Relaxed point defects in Cu2ZnGeSe4 (I-4)

Each is one defect in a periodic cell, named by the atoms that it adds and removes. Nearby atoms may have rearranged, and its site needn't be the most stable one. Unless it was free, the lattice is the bulk crystal's, which may come from another functional.

One interstitial H atom (Cu12Ge6HSe24Zn6, charge +1), loosely relaxed in r2SCAN+rVV10:
49
Lattice="2.7868 -8.3603 -5.5281 2.7868 8.3603 -5.5281 8.3603 -2.7868 5.5281" pbc="T T T"
Cu 5.598 -2.793 -8.31
Zn 8.469 -0.079 -8.171
Cu 5.196 3.102 -7.91
Se 4.224 -4.151 -6.926
Se 6.959 -1.454 -6.894
Se 4.176 1.311 -6.88
Ge 5.693 -5.499 -5.621
Cu 2.859 -2.759 -5.535
Cu 8.408 -2.796 -5.515
Ge 5.632 -0.016 -5.503
Ge 11.18 -0.023 -5.516
Cu 2.83 2.783 -5.537
Se 4.331 -7.1 -4.295
Se 12.581 -4.226 -4.158
Se 4.18 4.203 -4.157
Se 7.039 -4.204 -4.132
Se 4.192 -1.365 -4.137
Se 9.745 -1.362 -4.142
Se 7.035 1.372 -4.147
H 3.629 -6.034 -3.416
Cu 8.397 -5.592 -2.774
Zn 5.603 -2.786 -2.774
Zn 11.127 -2.841 -2.81
Cu 2.81 0.003 -2.776
Cu 8.381 0.002 -2.753
Zn 5.62 2.798 -2.787
Se 9.748 -9.769 -1.4
Se 7.044 -6.937 -1.353
Se 9.746 -4.229 -1.378
Se 1.456 -1.358 -1.374
Se 7.02 -1.381 -1.381
Se 4.204 1.362 -1.407
Se 9.772 1.363 -1.395
Se 7.024 4.199 -1.38
Se 4.202 -4.183 -1.331
Cu 5.626 -5.582 0.026
Ge 2.808 -2.761 0.031
Ge 8.398 -2.788 -0.008
Cu 5.614 -0.001 -0.005
Ge 8.394 2.769 -0.027
Cu 11.104 5.543 -0.037
Se 9.804 -6.946 1.347
Se 6.971 -4.136 1.377
Se 4.25 -1.404 1.382
Se 9.811 -1.416 1.37
Se 6.975 1.419 1.362
Zn 8.388 -0.007 2.736
Zn 8.379 -5.542 2.766
Cu 5.594 -2.792 2.762

One interstitial H atom (Cu12Ge6HSe24Zn6, charge -1), loosely relaxed in r2SCAN+rVV10:
49
Lattice="2.7868 -8.3603 -5.5281 2.7868 8.3603 -5.5281 8.3603 -2.7868 5.5281" pbc="T T T"
Cu 5.537 -2.747 -8.195
Se 4.186 -4.187 -6.879
Se 6.973 -1.394 -6.897
Se 4.241 1.432 -6.893
H 4.288 4.262 -6.786
Ge 5.214 5.195 -5.89
Ge 5.599 -5.604 -5.538
Cu 2.79 -2.78 -5.521
Cu 8.415 -2.771 -5.533
Ge 5.611 0.014 -5.525
Cu 2.822 2.803 -5.468
Se 4.193 -6.973 -4.164
Se 7.034 -4.206 -4.189
Se 4.184 -1.365 -4.161
Se 12.577 -4.196 -4.128
Se 9.755 -1.334 -4.149
Se 7.01 1.393 -4.134
Se 4.097 4.175 -3.972
Zn 5.662 -8.477 -2.883
Cu 2.857 -5.582 -2.797
Cu 8.376 -5.588 -2.78
Zn 5.629 -2.785 -2.786
Zn 11.171 -2.755 -2.758
Cu 2.833 0.041 -2.803
Cu 8.392 0.034 -2.747
Zn 5.601 2.792 -2.708
Se 9.712 -9.802 -1.41
Se 7.003 -6.996 -1.428
Se 4.317 -4.278 -1.447
Se 9.747 -4.208 -1.402
Se 7.023 -1.358 -1.385
Se 1.387 -1.239 -1.428
Se 4.204 1.335 -1.355
Se 9.764 1.402 -1.362
Se 7.054 4.218 -1.376
Cu 11.122 -11.109 0.011
Ge 8.395 -8.349 -0.029
Cu 5.648 -5.643 -0.013
Ge 8.362 -2.806 -0.02
Ge 8.373 2.779 0.015
Cu 5.532 -0.121 0.078
Se 4.063 -1.594 1.221
Se 6.925 -4.154 1.342
Se 9.774 -1.425 1.345
Se 9.79 -6.983 1.382
Se 6.94 1.38 1.363
Cu 5.521 -2.732 2.664
Zn 8.379 -5.492 2.762
Zn 8.367 -0.027 2.758
